Relaxed surfaces of CoNiSi2 (Pmn21)

Miller indices refer to the conventional cell with roughly a = 3.2 Å, b = 5.1 Å, c = 5.8 Å. A slab's termination, or an adsorbate's site, needn't be the most stable one. Unless it was free, the lattice is the bulk crystal's, which may come from another functional.

A (101) slab (8 Co, 8 Ni and 16 Si atoms, net moment 3.3 μB), relaxed in r2SCAN with the first 16 atoms held:
32
Lattice="5.1231 0 0 0 6.5563 0 0 0 24.1781" pbc="T T F"
Si 4.794 3.094 9.795
Si 0.329 6.372 9.795
Ni 3.809 1.151 10.537
Ni 1.314 4.429 10.537
Co 1.255 1.707 10.846
Co 3.868 4.985 10.846
Si 2.92 3.061 11.599
Si 2.203 6.339 11.599
Si 4.794 1.545 12.579
Si 0.329 4.824 12.579
Ni 1.314 2.881 13.322
Ni 3.809 6.159 13.322
Co 1.255 0.159 13.631
Co 3.868 3.437 13.631
Si 2.92 1.512 14.384
Si 2.203 4.791 14.384
Si 0.363 1.216 7.213
Si 4.76 4.495 7.213
Ni 3.81 2.538 7.856
Ni 1.313 5.816 7.856
Co 1.195 3.125 8.12
Co 3.928 6.404 8.12
Si 2.246 1.196 8.763
Si 2.877 4.474 8.763
Si 4.819 0.063 15.428
Si 0.304 3.341 15.428
Ni 1.322 1.418 16.121
Ni 3.802 4.697 16.121
Co 3.827 1.994 16.321
Co 1.296 5.272 16.321
Si 2.929 0.073 16.954
Si 2.194 3.351 16.954

A (011) slab (6 Co, 6 Ni and 12 Si atoms, net moment 1.7 μB), relaxed in r2SCAN with the first 10 atoms held:
24
Lattice="3.1861 0 0 0 7.6864 0 0 0 24.6465" pbc="T T F"
Si 1.593 0.769 9.998
Si 0 2.65 10.829
Si 0 5.842 11.372
Co 1.593 4.229 11.544
Co 0 0.42 11.582
Ni 1.593 6.405 13.023
Ni 0 2.606 13.073
Si 1.593 0.953 13.23
Si 1.593 4.184 13.817
Si 0 6.065 14.648
Si 0 6.731 7.048
Si 0 2.391 7.541
Co 1.593 0.704 7.73
Co 0 4.625 7.928
Ni 1.593 2.966 9.195
Ni 0 6.883 9.304
Si 1.593 5.223 9.417
Si 0 1.569 15.224
Co 1.593 7.639 15.314
Co 0 3.834 15.395
Ni 1.593 2.18 16.739
Ni 0 6.094 16.883
Si 1.593 4.437 16.957
Si 1.593 0.045 17.574

A (111) slab (10 Co, 10 Ni and 20 Si atoms, net moment 3.2 μB), relaxed in r2SCAN with the first 12 atoms held:
40
Lattice="6.033 0 0 1.6826 6.3368 0 0 0 26.0094" pbc="T T F"
Si 5.989 3.178 10.913
Ni 3.784 3.578 11.66
Co 2.892 0.998 11.903
Si 0.706 1.412 12.669
Ni 6.743 6.184 12.851
Si 2.106 4.431 12.983
Si 4.538 5.354 13.017
Co 5.952 3.578 13.151
Si 4.307 2.023 13.36
Ni 2.101 2.423 14.106
Co 2.892 6.18 14.35
Si 5.056 0.256 15.115
Co 5.897 3.096 7.34
Si 3.799 3.673 7.807
Si 3.668 0.35 8.14
Si 6.07 0.997 8.071
Ni 2.162 2.022 8.085
Si 1.497 4.303 8.35
Co 3.218 5.777 8.421
Ni 5.395 4.676 9.243
Co 4.52 2.113 9.476
Si 2.353 2.576 10.227
Ni 0.678 1.009 10.413
Si 4.521 0.129 10.564
Co 1.63 4.743 10.65
Si 3.789 5.601 10.585
Ni 5.052 5.044 15.316
Si 6.472 3.3 15.454
Si 2.863 4.2 15.456
Co 4.296 2.437 15.569
Si 2.637 0.877 15.786
Ni 0.418 1.291 16.564
Co 7.248 5.051 16.782
Ni 3.345 3.97 17.676
Si 5.118 5.438 17.668
Co 2.737 1.357 17.909
Si 1.222 3.042 17.885
Si 4.831 2.412 17.958
Si 2.828 6.092 18.198
Ni 5.056 0.332 18.594

A (100) slab (8 Co, 8 Ni and 16 Si atoms, net moment 1.2 μB), relaxed in r2SCAN:
32
Lattice="5.1231 0 0 0 5.7302 0 0 0 25.1712" pbc="T T F"
Si 2.92 0.331 7.111
Si 0.33 2.549 7.125
Ni 3.78 4 7.144
Co 1.227 4.604 7.195
Ni 1.306 1.103 8.576
Co 3.869 1.729 8.592
Si 2.242 3.252 8.603
Si 4.77 5.324 8.623
Co 1.255 4.611 10.146
Si 2.902 0.423 10.199
Si 0.345 2.442 10.184
Ni 3.811 3.97 10.229
Ni 1.318 1.12 11.808
Co 3.866 1.753 11.75
Si 2.185 3.317 11.791
Si 4.816 5.316 11.786
Si 2.939 0.452 13.38
Si 0.307 2.451 13.385
Ni 3.805 3.985 13.364
Co 1.257 4.618 13.421
Ni 1.312 1.105 14.942
Co 3.868 1.746 15.026
Si 2.221 3.288 14.973
Si 4.778 5.307 14.987
Si 0.353 2.458 16.548
Si 2.881 0.387 16.568
Ni 3.817 3.968 16.595
Co 1.254 4.594 16.58
Ni 1.343 1.135 18.027
Co 3.896 1.739 17.976
Si 4.793 5.414 18.046
Si 2.203 3.196 18.06
